Relaxed structures: Ba2Cu2HfS5

In Ba2Cu2HfS5, every Cu atom was replaced by Li, Ag or Au. Each began in the structure of Ba2Cu2HfS5, and the atoms and the lattice relaxed within its symmetry.

Ba2Cu2HfS5 (C2/m), relaxed in PBEsol:
{"group": "C2/m", "cell": {"a": 13.47, "b": 3.887, "c": 9.02, "beta": 115.92}, "sites": [["Ba", "4i", 0.1782, 0, 0.7025], ["Cu", "4i", 0.0509, 0.5, 0.2891], ["Hf", "2a", 0, 0, 0], ["S", "2d", 0, 0.5, 0.5], ["S", "4i", 0.1107, 0.5, 0.9471], ["S", "4i", 0.1438, 0, 0.2999]]}

Ba2Cu2HfS5 (C2/m), relaxed in r2SCAN+rVV10:
{"group": "C2/m", "cell": {"a": 13.594, "b": 3.921, "c": 9.121, "beta": 116.08}, "sites": [["Ba", "4i", 0.1782, 0, 0.7027], ["Cu", "4i", 0.0514, 0.5, 0.2918], ["Hf", "2a", 0, 0, 0], ["S", "2d", 0, 0.5, 0.5], ["S", "4i", 0.1093, 0.5, 0.9466], ["S", "4i", 0.1426, 0, 0.2981]]}

Ba2Cu2HfS5 (C2/m), relaxed in HSE06:
{"group": "C2/m", "cell": {"a": 13.639, "b": 3.957, "c": 9.275, "beta": 116.35}, "sites": [["Ba", "4i", 0.177, 0, 0.7034], ["Cu", "4i", 0.0534, 0.5, 0.295], ["Hf", "2a", 0, 0, 0], ["S", "2d", 0, 0.5, 0.5], ["S", "4i", 0.108, 0.5, 0.9477], ["S", "4i", 0.1435, 0, 0.2926]]}

Ba2Li2HfS5 (C2/m), relaxed in r2SCAN+rVV10:
{"group": "C2/m", "cell": {"a": 13.575, "b": 3.99, "c": 9.623, "beta": 118.31}, "sites": [["Ba", "4i", 0.1741, 0, 0.723], ["Hf", "2a", 0, 0, 0], ["Li", "4i", 0.0689, 0.5, 0.3198], ["S", "2d", 0, 0.5, 0.5], ["S", "4i", 0.1014, 0.5, 0.9403], ["S", "4i", 0.1493, 0, 0.2838]]}

Ba2Li2HfS5 (C2/m), relaxed in HSE06:
{"group": "C2/m", "cell": {"a": 13.621, "b": 3.994, "c": 9.74, "beta": 118.48}, "sites": [["Ba", "4i", 0.1737, 0, 0.7241], ["Hf", "2a", 0, 0, 0], ["Li", "4i", 0.0692, 0.5, 0.3197], ["S", "2d", 0, 0.5, 0.5], ["S", "4i", 0.1006, 0.5, 0.9399], ["S", "4i", 0.1496, 0, 0.2803]]}

Ba2Ag2HfS5 (C2/m), relaxed in PBEsol:
{"group": "C2/m", "cell": {"a": 12.959, "b": 3.931, "c": 10.328, "beta": 119.58}, "sites": [["Ag", "4i", 0.1526, 0.5, 0.4209], ["Ba", "4i", 0.1554, 0, 0.7431], ["Hf", "2a", 0, 0, 0], ["S", "2d", 0, 0.5, 0.5], ["S", "4i", 0.1062, 0.5, 0.9517], ["S", "4i", 0.1582, 0, 0.2721]]}

Ba2Ag2HfS5 (C2/m), relaxed in r2SCAN+rVV10:
{"group": "C2/m", "cell": {"a": 13.093, "b": 3.959, "c": 10.47, "beta": 119.83}, "sites": [["Ag", "4i", 0.1511, 0.5, 0.4185], ["Ba", "4i", 0.1547, 0, 0.744], ["Hf", "2a", 0, 0, 0], ["S", "2d", 0, 0.5, 0.5], ["S", "4i", 0.1052, 0.5, 0.9512], ["S", "4i", 0.1585, 0, 0.2696]]}

Ba2Ag2HfS5 (C2/m), relaxed in HSE06:
{"group": "C2/m", "cell": {"a": 13.393, "b": 3.983, "c": 10.477, "beta": 120.19}, "sites": [["Ag", "4i", 0.1364, 0.5, 0.4013], ["Ba", "4i", 0.1582, 0, 0.7437], ["Hf", "2a", 0, 0, 0], ["S", "2d", 0, 0.5, 0.5], ["S", "4i", 0.1023, 0.5, 0.9491], ["S", "4i", 0.1617, 0, 0.2682]]}

Ba2Au2HfS5 (C2/m), unstable to distortion according to a learned potential, relaxed in PBEsol:
{"group": "C2/m", "cell": {"a": 12.738, "b": 3.965, "c": 10.318, "beta": 117.21}, "sites": [["Au", "4i", 0.1254, 0.5, 0.3803], ["Ba", "4i", 0.1545, 0, 0.7387], ["Hf", "2a", 0, 0, 0], ["S", "2d", 0, 0.5, 0.5], ["S", "4i", 0.1123, 0.5, 0.9579], ["S", "4i", 0.1531, 0, 0.2667]]}

Ba2Au2HfS5 (C2/m), unstable to distortion according to a learned potential, relaxed in r2SCAN+rVV10 (doubtful: this method may have relaxed the cell to another structure than the given one):
{"group": "C2/m", "cell": {"a": 12.501, "b": 3.947, "c": 10.658, "beta": 117.69}, "sites": [["Au", "4i", 0.1523, 0.5, 0.4072], ["Ba", "4i", 0.1464, 0, 0.7396], ["Hf", "2a", 0, 0, 0], ["S", "2d", 0, 0.5, 0.5], ["S", "4i", 0.1148, 0.5, 0.9605], ["S", "4i", 0.1488, 0, 0.2631]]}

Ba2Au2HfS5 (C2/m), unstable to distortion according to a learned potential, relaxed in HSE06:
{"group": "C2/m", "cell": {"a": 13.135, "b": 4.008, "c": 10.417, "beta": 117.09}, "sites": [["Au", "4i", 0.1117, 0.5, 0.3662], ["Ba", "4i", 0.1588, 0, 0.7362], ["Hf", "2a", 0, 0, 0], ["S", "2d", 0, 0.5, 0.5], ["S", "4i", 0.1101, 0.5, 0.9571], ["S", "4i", 0.1524, 0, 0.2629]]}
